Relaxed structures from a DFT study of the etch step (*O)3SiF + HCl(g) → (*O)2SiClF + *OH (HCl breaking the Si-O back bond) on α-cristobalite SiO2(101) with 4.9 F per nm²

They can include metastable forms, forms that only their symmetry keeps from distorting, and reference structures, such as a clean host or a free molecule. Many lattices were held, and may come from another functional. Learned potentials proposed many of the starting structures, and made any amorphous part.

A slab (1 Cl, 8 F, 9 H, 56 O and 32 Si atoms), relaxed in r2SCAN+rVV10 with the first 40 atoms held:
106
Lattice="12.8567 0 0 -2.0524 12.6918 0 0 0 22.5" pbc="T T F"
H 7.08 2.814 6
H 3.353 5.987 6
H -0.375 9.16 6
H 8.755 12.333 6
H 1.73 0.184 6.474
H 10.859 3.357 6.474
H 7.132 6.53 6.474
H 3.405 9.703 6.474
O 5.86 1.102 7.332
O 2.133 4.275 7.332
O 11.262 7.448 7.332
O 7.535 10.621 7.332
Si 6.589 2.542 7.355
Si 2.862 5.715 7.355
Si -0.866 8.888 7.355
Si 8.264 12.061 7.355
Si 2.254 0.295 7.843
O 9.267 0.518 7.774
Si 11.383 3.467 7.843
O 5.539 3.691 7.774
Si 7.656 6.64 7.843
O 1.812 6.864 7.774
Si 3.929 9.813 7.843
O 10.941 10.037 7.774
O 0 2.816 7.898
O 9.129 5.989 7.898
O 5.402 9.162 7.898
O 1.675 12.335 7.898
Si 5.232 0.017 8.345
O 2.383 1.84 8.29
Si 1.505 3.19 8.345
O 11.512 5.013 8.29
Si 10.634 6.363 8.345
O 7.785 8.186 8.29
Si 6.907 9.536 8.345
O 4.058 11.358 8.29
O 7.806 2.577 8.414
O 4.078 5.75 8.414
O 0.351 8.923 8.414
O 9.481 12.096 8.414
Si 9.104 1.719 8.846
Si 5.376 4.892 8.846
Si 1.649 8.065 8.846
Si 10.779 11.238 8.845
O 10.409 2.673 8.868
O 6.681 5.846 8.867
O 2.954 9.02 8.867
O -0.774 12.193 8.868
O 5.262 0.648 9.832
O 1.537 3.817 9.835
O 10.67 6.995 9.832
O 6.936 10.165 9.834
O 8.898 1.129 10.333
O 5.17 4.3 10.332
O 1.446 7.47 10.331
O 10.573 10.64 10.329
Si 4.709 0.363 11.32
O 0.251 2.101 11.325
Si 0.988 3.539 11.326
O 9.388 5.258 11.295
Si 10.113 6.702 11.318
O 5.64 8.444 11.308
Si 6.381 9.881 11.323
O 1.909 11.621 11.305
O 3.663 1.52 11.736
O -0.061 4.694 11.736
O 9.059 7.851 11.733
O 5.333 11.031 11.741
Si 9.512 1.27 11.823
Si 5.789 4.449 11.82
Si 2.057 7.622 11.822
Si -1.672 10.786 11.819
O 10.986 0.616 11.878
O 7.262 3.796 11.871
O 3.526 6.958 11.889
O -0.201 10.125 11.881
O 5.928 6.001 12.245
O 2.203 9.176 12.239
O -1.527 12.338 12.242
Si 12.493 0.984 12.308
O 9.65 2.82 12.261
Si 8.767 4.163 12.304
Si 5.034 7.335 12.307
Si 1.305 10.508 12.301
O 5.923 0.394 12.379
O 2.204 3.582 12.385
O 11.323 6.747 12.385
O 7.597 9.912 12.384
O 8.543 0.474 12.831
Si 3.506 2.728 12.796
O 4.81 3.669 12.833
Si -0.226 5.902 12.796
O 1.073 6.849 12.834
Si 8.901 9.061 12.792
O 10.203 10.006 12.828
Si 5.175 12.243 12.801
F 12.521 1.544 13.778
F 8.815 4.771 13.754
F 5.071 7.912 13.77
F 1.337 11.084 13.765
F 3.3 2.145 14.237
F -0.43 5.313 14.236
F 8.697 8.477 14.233
F 4.973 11.655 14.241
Cl 6.772 2.365 15.107
H 7.764 1.915 15.777

A slab (1 Cl, 8 F, 9 H, 56 O and 32 Si atoms), relaxed in r2SCAN+rVV10 with the first 40 atoms held:
106
Lattice="12.8567 0 0 -2.0524 12.6918 0 0 0 22.5" pbc="T T F"
H 7.08 2.814 6
H 3.353 5.987 6
H -0.375 9.16 6
H 8.755 12.333 6
H 1.73 0.184 6.474
H 10.859 3.357 6.474
H 7.132 6.53 6.474
H 3.405 9.703 6.474
O 5.86 1.102 7.332
O 2.133 4.275 7.332
O 11.262 7.448 7.332
O 7.535 10.621 7.332
Si 6.589 2.542 7.355
Si 2.862 5.715 7.355
Si -0.866 8.888 7.355
Si 8.264 12.061 7.355
Si 2.254 0.295 7.843
O 9.267 0.518 7.774
Si 11.383 3.467 7.843
O 5.539 3.691 7.774
Si 7.656 6.64 7.843
O 1.812 6.864 7.774
Si 3.929 9.813 7.843
O 10.941 10.037 7.774
O 0 2.816 7.898
O 9.129 5.989 7.898
O 5.402 9.162 7.898
O 1.675 12.335 7.898
Si 5.232 0.017 8.345
O 2.383 1.84 8.29
Si 1.505 3.19 8.345
O 11.512 5.013 8.29
Si 10.634 6.363 8.345
O 7.785 8.186 8.29
Si 6.907 9.536 8.345
O 4.058 11.358 8.29
O 7.806 2.577 8.414
O 4.078 5.75 8.414
O 0.351 8.923 8.414
O 9.481 12.096 8.414
Si 9.103 1.718 8.839
Si 5.377 4.893 8.845
Si 1.647 8.059 8.845
Si 10.772 11.237 8.844
O 10.408 2.673 8.865
O 6.68 5.848 8.866
O 2.951 9.019 8.869
O -0.774 12.186 8.869
O 1.558 3.842 9.822
O 10.713 7.031 9.814
O 6.936 10.163 9.842
O 5.273 0.604 9.86
O 8.911 1.116 10.322
O 5.19 4.293 10.331
O 1.446 7.404 10.306
O 10.498 10.663 10.327
O 9.312 5.377 11.222
O 0.358 2.079 11.298
Si 1.031 3.545 11.315
Si 10.14 6.758 11.292
Si 4.701 0.35 11.352
O 5.641 8.512 11.382
Si 6.435 9.922 11.357
O 1.865 11.628 11.351
Si 9.606 1.384 11.748
O 3.7 1.56 11.728
O -0.073 4.64 11.737
O 9.129 7.932 11.713
O -0.234 10.085 11.72
O 11.049 0.664 11.829
Si 5.824 4.466 11.81
Si 2.043 7.572 11.799
Si -1.677 10.787 11.786
O 5.492 11.139 11.821
O 7.298 3.804 11.872
O 3.54 6.971 11.876
O 9.808 2.964 12.032
Si 8.816 4.217 12.212
O 5.957 6.028 12.202
O 2.098 9.124 12.191
O -1.481 12.331 12.222
Si 12.562 0.987 12.278
Si 5.041 7.349 12.318
Si 1.232 10.467 12.276
O 2.25 3.63 12.37
O 11.333 6.713 12.375
O 7.656 9.935 12.408
O 5.869 0.325 12.483
Si 3.545 2.766 12.79
O 4.855 3.697 12.842
Si -0.227 5.852 12.792
O 1.093 6.765 12.82
Si 8.957 9.092 12.816
O 8.591 0.781 12.852
O 10.248 10.045 12.87
Si 4.679 11.774 13.057
F 3.625 10.648 13.444
F 12.567 1.553 13.749
F 8.913 4.729 13.699
H 8.856 0.81 13.779
F 5.067 7.849 13.81
F 1.051 10.987 13.75
F 3.321 2.182 14.229
F -0.45 5.277 14.234
F 8.753 8.466 14.239
Cl 5.501 11.956 14.916

A slab (1 Cl, 8 F, 9 H, 56 O and 32 Si atoms), relaxed in r2SCAN+rVV10 with the first 40 atoms held:
106
Lattice="12.8567 0 0 -2.0524 12.6918 0 0 0 22.5" pbc="T T F"
H 7.08 2.814 6
H 3.353 5.987 6
H -0.375 9.16 6
H 8.755 12.333 6
H 1.73 0.184 6.474
H 10.859 3.357 6.474
H 7.132 6.53 6.474
H 3.405 9.703 6.474
O 5.86 1.102 7.332
O 2.133 4.275 7.332
O 11.262 7.448 7.332
O 7.535 10.621 7.332
Si 6.589 2.542 7.355
Si 2.862 5.715 7.355
Si -0.866 8.888 7.355
Si 8.264 12.061 7.355
Si 2.254 0.295 7.843
O 9.267 0.518 7.774
Si 11.383 3.467 7.843
O 5.539 3.691 7.774
Si 7.656 6.64 7.843
O 1.812 6.864 7.774
Si 3.929 9.813 7.843
O 10.941 10.037 7.774
O 0 2.816 7.898
O 9.129 5.989 7.898
O 5.402 9.162 7.898
O 1.675 12.335 7.898
Si 5.232 0.017 8.345
O 2.383 1.84 8.29
Si 1.505 3.19 8.345
O 11.512 5.013 8.29
Si 10.634 6.363 8.345
O 7.785 8.186 8.29
Si 6.907 9.536 8.345
O 4.058 11.358 8.29
O 7.806 2.577 8.414
O 4.078 5.75 8.414
O 0.351 8.923 8.414
O 9.481 12.096 8.414
Si 9.104 1.719 8.847
Si 5.377 4.893 8.844
Si 1.649 8.065 8.845
Si 10.779 11.238 8.845
O 10.409 2.673 8.867
O 6.681 5.847 8.867
O 2.954 9.02 8.867
O -0.773 12.193 8.867
O 5.266 0.644 9.835
O 1.541 3.813 9.838
O 10.663 6.988 9.835
O 6.937 10.167 9.833
O 8.897 1.126 10.332
O 5.171 4.3 10.327
O 1.444 7.47 10.33
O 10.574 10.642 10.329
Si 4.703 0.362 11.319
O 0.216 2.102 11.297
Si 0.967 3.533 11.32
O 9.364 5.27 11.315
Si 10.102 6.708 11.323
O 5.623 8.456 11.3
Si 6.37 9.889 11.319
O 1.897 11.623 11.303
O 3.659 1.525 11.724
O -0.071 4.699 11.725
O 9.057 7.867 11.729
O 5.324 11.046 11.727
Si 9.499 1.271 11.827
Si 5.781 4.46 11.817
Si 2.05 7.622 11.823
Si -1.68 10.795 11.822
O 10.97 0.61 11.893
O 7.245 3.792 11.887
O 3.519 6.959 11.894
O -0.211 10.131 11.897
O 5.93 6.014 12.23
O 2.194 9.177 12.239
O -1.532 12.35 12.236
Si 12.479 0.99 12.301
O 9.642 2.823 12.252
Si 8.752 4.161 12.314
Si 5.029 7.343 12.301
Si 1.299 10.51 12.304
O 5.903 0.394 12.395
O 2.163 3.549 12.406
O 11.314 6.749 12.388
O 7.58 9.916 12.387
O 8.522 0.485 12.832
Si 3.497 2.732 12.781
O 4.774 3.702 12.818
Si -0.235 5.901 12.793
O 1.064 6.848 12.832
Si 8.89 9.072 12.792
O 10.187 10.023 12.83
Si 5.163 12.243 12.804
F 12.53 1.57 13.763
F 8.797 4.744 13.774
F 5.072 7.918 13.765
F 1.345 11.09 13.767
F 3.352 2.137 14.233
F -0.436 5.305 14.229
F 8.69 8.482 14.231
F 4.957 11.631 14.232
H 5.503 2.071 15.263
Cl 6.764 2.3 15.253

A slab (1 Cl, 8 F, 9 H, 56 O and 32 Si atoms), relaxed in r2SCAN+rVV10 with the first 40 atoms held:
106
Lattice="12.8567 0 0 -2.0524 12.6918 0 0 0 22.5" pbc="T T F"
H 7.08 2.814 6
H 3.353 5.987 6
H -0.375 9.16 6
H 8.755 12.333 6
H 1.73 0.184 6.474
H 10.859 3.357 6.474
H 7.132 6.53 6.474
H 3.405 9.703 6.474
O 5.86 1.102 7.332
O 2.133 4.275 7.332
O 11.262 7.448 7.332
O 7.535 10.621 7.332
Si 6.589 2.542 7.355
Si 2.862 5.715 7.355
Si -0.866 8.888 7.355
Si 8.264 12.061 7.355
Si 2.254 0.295 7.843
O 9.267 0.518 7.774
Si 11.383 3.467 7.843
O 5.539 3.691 7.774
Si 7.656 6.64 7.843
O 1.812 6.864 7.774
Si 3.929 9.813 7.843
O 10.941 10.037 7.774
O 0 2.816 7.898
O 9.129 5.989 7.898
O 5.402 9.162 7.898
O 1.675 12.335 7.898
Si 5.232 0.017 8.345
O 2.383 1.84 8.29
Si 1.505 3.19 8.345
O 11.512 5.013 8.29
Si 10.634 6.363 8.345
O 7.785 8.186 8.29
Si 6.907 9.536 8.345
O 4.058 11.358 8.29
O 7.806 2.577 8.414
O 4.078 5.75 8.414
O 0.351 8.923 8.414
O 9.481 12.096 8.414
Si 9.104 1.719 8.846
Si 5.377 4.892 8.845
Si 1.649 8.065 8.846
Si 10.779 11.238 8.846
O 10.409 2.674 8.867
O 6.681 5.847 8.868
O 2.954 9.019 8.868
O -0.773 12.192 8.867
O 5.261 0.647 9.833
O 1.534 3.819 9.834
O 10.666 6.992 9.833
O 6.941 10.165 9.834
O 8.898 1.126 10.331
O 5.171 4.301 10.332
O 1.447 7.472 10.332
O 10.573 10.644 10.331
Si 4.698 0.378 11.321
O 0.226 2.116 11.318
Si 0.972 3.55 11.322
O 9.354 5.289 11.314
Si 10.101 6.723 11.32
O 5.622 8.467 11.316
Si 6.375 9.899 11.32
O 1.897 11.637 11.316
O 3.657 1.543 11.722
O -0.071 4.714 11.723
O 9.057 7.887 11.714
O 5.333 11.062 11.716
Si 9.504 1.284 11.823
Si 5.778 4.456 11.824
Si 2.045 7.634 11.826
Si -1.68 10.802 11.824
O 10.973 0.62 11.891
O 7.247 3.796 11.895
O 3.516 6.97 11.908
O -0.21 10.139 11.895
O 9.652 2.839 12.233
O 5.923 6.014 12.235
O 2.195 9.189 12.236
O -1.532 12.357 12.234
Si 12.481 0.998 12.31
Si 8.757 4.172 12.309
Si 5.027 7.344 12.302
Si 1.297 10.521 12.311
O 5.909 0.415 12.387
O 2.183 3.59 12.387
O 11.31 6.76 12.387
O 7.579 9.925 12.394
O 8.515 0.515 12.834
Si 3.49 2.741 12.794
O 4.789 3.689 12.835
Si -0.239 5.912 12.794
O 1.058 6.863 12.836
Si 8.893 9.08 12.792
O 10.189 10.03 12.833
Si 5.165 12.259 12.79
F 12.52 1.564 13.777
F 8.798 4.74 13.775
F 5.08 7.917 13.776
F 1.338 11.088 13.777
F 3.286 2.144 14.228
F -0.441 5.314 14.228
F 8.688 8.468 14.22
F 4.958 11.648 14.218
H 5.873 8.942 15.515
Cl 6.302 9.456 16.605

A slab (1 Cl, 8 F, 9 H, 56 O and 32 Si atoms), relaxed in r2SCAN+rVV10 with the first 40 atoms held:
106
Lattice="12.8567 0 0 -2.0524 12.6918 0 0 0 22.5" pbc="T T F"
H 7.08 2.814 6
H 3.353 5.987 6
H -0.375 9.16 6
H 8.755 12.333 6
H 1.73 0.184 6.474
H 10.859 3.357 6.474
H 7.132 6.53 6.474
H 3.405 9.703 6.474
O 5.86 1.102 7.332
O 2.133 4.275 7.332
O 11.262 7.448 7.332
O 7.535 10.621 7.332
Si 6.589 2.542 7.355
Si 2.862 5.715 7.355
Si -0.866 8.888 7.355
Si 8.264 12.061 7.355
Si 2.254 0.295 7.843
O 9.267 0.518 7.774
Si 11.383 3.467 7.843
O 5.539 3.691 7.774
Si 7.656 6.64 7.843
O 1.812 6.864 7.774
Si 3.929 9.813 7.843
O 10.941 10.037 7.774
O 0 2.816 7.898
O 9.129 5.989 7.898
O 5.402 9.162 7.898
O 1.675 12.335 7.898
Si 5.232 0.017 8.345
O 2.383 1.84 8.29
Si 1.505 3.19 8.345
O 11.512 5.013 8.29
Si 10.634 6.363 8.345
O 7.785 8.186 8.29
Si 6.907 9.536 8.345
O 4.058 11.358 8.29
O 7.806 2.577 8.414
O 4.078 5.75 8.414
O 0.351 8.923 8.414
O 9.481 12.096 8.414
Si 9.104 1.72 8.845
Si 5.377 4.892 8.846
Si 1.649 8.064 8.846
Si 10.779 11.238 8.845
O 10.41 2.673 8.868
O 6.681 5.846 8.867
O 2.953 9.02 8.867
O -0.773 12.193 8.868
O 5.262 0.647 9.833
O 1.538 3.817 9.835
O 10.668 6.993 9.833
O 6.936 10.165 9.834
O 8.894 1.13 10.332
O 5.172 4.299 10.332
O 1.445 7.47 10.331
O 10.573 10.643 10.33
Si 4.708 0.357 11.32
O 0.254 2.091 11.313
Si 0.987 3.531 11.324
O 9.39 5.249 11.291
Si 10.113 6.695 11.319
O 5.641 8.435 11.298
Si 6.38 9.873 11.321
O 1.91 11.614 11.301
O 3.663 1.512 11.74
O -0.064 4.682 11.738
O 9.056 7.84 11.738
O 5.328 11.019 11.744
Si 9.51 1.266 11.821
Si 5.788 4.447 11.821
Si 2.053 7.618 11.823
Si -1.675 10.784 11.822
O 10.985 0.613 11.87
O 7.261 3.795 11.876
O 3.523 6.956 11.891
O -0.203 10.127 11.886
O 5.924 5.998 12.249
O 2.198 9.17 12.246
Si 12.489 0.983 12.304
O 9.647 2.813 12.267
Si 8.768 4.159 12.306
Si 5.032 7.334 12.304
Si 1.305 10.506 12.303
O -1.533 12.335 12.253
O 5.923 0.386 12.378
O 2.2 3.571 12.388
O 11.323 6.737 12.386
O 7.594 9.902 12.384
O 8.545 0.461 12.826
Si 3.506 2.722 12.799
O 4.808 3.665 12.832
Si -0.228 5.891 12.798
O 1.071 6.839 12.833
Si 8.899 9.052 12.794
O 10.201 9.996 12.826
Si 5.173 12.234 12.799
F 12.51 1.557 13.769
F 8.825 4.771 13.754
F 5.072 7.92 13.764
F 1.342 11.087 13.765
F 3.301 2.141 14.24
F -0.429 5.305 14.238
F 8.697 8.473 14.237
F 4.975 11.652 14.243
Cl 6.826 2.372 15.096
H 7.818 1.79 15.659

A slab (1 Cl, 8 F, 9 H, 56 O and 32 Si atoms), relaxed in r2SCAN+rVV10 with the first 40 atoms held:
106
Lattice="12.8567 0 0 -2.0524 12.6918 0 0 0 22.5" pbc="T T F"
H 7.08 2.814 6
H 3.353 5.987 6
H -0.375 9.16 6
H 8.755 12.333 6
H 1.73 0.184 6.474
H 10.859 3.357 6.474
H 7.132 6.53 6.474
H 3.405 9.703 6.474
O 5.86 1.102 7.332
O 2.133 4.275 7.332
O 11.262 7.448 7.332
O 7.535 10.621 7.332
Si 6.589 2.542 7.355
Si 2.862 5.715 7.355
Si -0.866 8.888 7.355
Si 8.264 12.061 7.355
Si 2.254 0.295 7.843
O 9.267 0.518 7.774
Si 11.383 3.467 7.843
O 5.539 3.691 7.774
Si 7.656 6.64 7.843
O 1.812 6.864 7.774
Si 3.929 9.813 7.843
O 10.941 10.037 7.774
O 0 2.816 7.898
O 9.129 5.989 7.898
O 5.402 9.162 7.898
O 1.675 12.335 7.898
Si 5.232 0.017 8.345
O 2.383 1.84 8.29
Si 1.505 3.19 8.345
O 11.512 5.013 8.29
Si 10.634 6.363 8.345
O 7.785 8.186 8.29
Si 6.907 9.536 8.345
O 4.058 11.358 8.29
O 7.806 2.577 8.414
O 4.078 5.75 8.414
O 0.351 8.923 8.414
O 9.481 12.096 8.414
Si 9.101 1.717 8.848
Si 5.378 4.894 8.845
Si 1.649 8.066 8.847
Si 10.78 11.238 8.846
O 10.407 2.669 8.871
O 6.681 5.847 8.865
O 2.953 9.021 8.864
O -0.772 12.194 8.865
O 5.286 0.622 9.846
O 1.521 3.832 9.828
O 10.649 7.013 9.826
O 6.999 10.141 9.829
O 8.867 1.105 10.334
O 5.179 4.306 10.332
O 1.446 7.486 10.336
O 10.587 10.659 10.337
H 5.428 11.945 10.855
Si 4.676 0.501 11.339
O 0.102 2.225 11.315
Si 0.903 3.628 11.304
O 9.207 5.447 11.329
Si 10.035 6.836 11.308
Si 6.323 9.988 11.29
O 5.546 8.576 11.402
O 5.245 11.189 11.427
O 1.9 11.761 11.473
O 3.596 1.684 11.583
O -0.108 4.837 11.649
O 9.043 8.06 11.656
Si 9.458 1.382 11.827
Si 5.735 4.518 11.837
Si 2.012 7.692 11.839
Si -1.7 10.892 11.834
O 10.903 0.681 11.955
O 7.196 3.843 11.979
O 3.474 7.02 11.964
O -0.228 10.247 11.964
O 9.647 2.967 12.079
O 5.892 6.085 12.196
O 2.165 9.254 12.213
O -1.567 12.464 12.182
Si 12.421 1.082 12.314
Si 8.718 4.264 12.301
O 5.854 0.731 12.407
O 2.085 3.649 12.403
O 11.232 6.833 12.392
Si 4.988 7.408 12.355
O 7.503 10.062 12.393
Si 1.29 10.59 12.389
Si 3.422 2.813 12.733
O 4.696 3.79 12.827
Si -0.3 5.995 12.763
O 0.984 6.961 12.841
Si 8.831 9.223 12.763
O 10.126 10.178 12.846
O 8.453 0.735 12.895
Si 6.983 0.607 13.541
F 12.503 1.625 13.788
F 8.853 4.747 13.791
F 5.055 7.901 13.847
F 1.327 11.053 13.891
F 3.255 2.109 14.126
F -0.493 5.339 14.173
F 8.631 8.567 14.173
F 6.792 1.834 14.511
Cl 4.757 11.614 14.616

A slab (1 Cl, 8 F, 9 H, 56 O and 32 Si atoms), relaxed in r2SCAN+rVV10 with the first 40 atoms held:
106
Lattice="12.8567 0 0 -2.0524 12.6918 0 0 0 22.5" pbc="T T F"
H 7.08 2.814 6
H 3.353 5.987 6
H -0.375 9.16 6
H 8.755 12.333 6
H 1.73 0.184 6.474
H 10.859 3.357 6.474
H 7.132 6.53 6.474
H 3.405 9.703 6.474
O 5.86 1.102 7.332
O 2.133 4.275 7.332
O 11.262 7.448 7.332
O 7.535 10.621 7.332
Si 6.589 2.542 7.355
Si 2.862 5.715 7.355
Si -0.866 8.888 7.355
Si 8.264 12.061 7.355
Si 2.254 0.294 7.843
O 9.266 0.518 7.774
Si 11.383 3.467 7.843
O 5.539 3.691 7.774
Si 7.656 6.64 7.843
O 1.812 6.864 7.774
Si 3.929 9.813 7.843
O 10.942 10.037 7.774
O 0 2.816 7.898
O 9.129 5.989 7.898
O 5.402 9.162 7.898
O 1.675 12.335 7.898
Si 5.232 0.017 8.345
O 2.383 1.84 8.29
Si 1.505 3.19 8.345
O 11.512 5.013 8.29
Si 10.634 6.363 8.345
O 7.785 8.186 8.29
Si 6.907 9.536 8.345
O 4.058 11.358 8.29
O 7.806 2.577 8.414
O 4.078 5.75 8.414
O 0.351 8.923 8.414
O 9.48 12.096 8.414
Si 9.103 1.716 8.849
Si 5.377 4.892 8.847
Si 1.649 8.066 8.845
Si 10.779 11.239 8.844
O 10.407 2.673 8.867
O 6.683 5.844 8.867
O 2.954 9.018 8.867
O -0.772 12.193 8.868
O 5.262 0.638 9.837
O 1.531 3.819 9.834
O 10.663 6.995 9.833
O 6.94 10.175 9.827
O 8.895 1.124 10.335
O 5.175 4.306 10.337
O 1.443 7.485 10.336
O 10.585 10.647 10.332
Si 4.704 0.415 11.328
O 0.168 2.133 11.297
Si 0.94 3.552 11.311
O 9.309 5.345 11.335
Si 10.099 6.756 11.325
O 5.805 8.286 11.255
Si 6.365 9.814 11.289
O 2.01 11.632 11.437
O 3.555 1.512 11.643
O 5.147 10.83 11.608
O -0.092 4.726 11.704
O 9.079 7.939 11.718
Si 9.495 1.313 11.821
Si 5.765 4.394 11.841
Si 2.066 7.625 11.821
Si -1.67 10.831 11.822
O 10.944 0.61 11.929
O 7.248 3.753 11.898
O 3.546 6.981 11.854
O -0.189 10.188 11.899
O 9.687 2.883 12.171
O -1.532 12.39 12.22
Si 12.457 1.013 12.307
Si 8.751 4.185 12.301
Si 5.067 7.295 12.284
O 2.197 9.17 12.276
O 5.885 0.66 12.393
O 2.139 3.572 12.396
O 5.888 5.919 12.351
O 11.319 6.781 12.384
O 7.556 9.956 12.376
Si 1.318 10.515 12.364
H 4.709 10.683 12.457
Si 3.434 2.685 12.752
O 4.765 3.583 12.805
Si -0.236 5.919 12.782
O 1.086 6.836 12.828
Si 8.882 9.137 12.785
O 10.185 10.083 12.837
O 8.499 0.622 12.88
Si 7.027 0.611 13.51
F 5.07 7.987 13.703
F 12.519 1.587 13.772
F 8.788 4.711 13.782
F 1.317 11.03 13.852
F 3.242 2.043 14.172
F -0.444 5.32 14.216
F 8.681 8.538 14.222
F 6.869 1.878 14.43
Cl 4.737 11.661 14.668
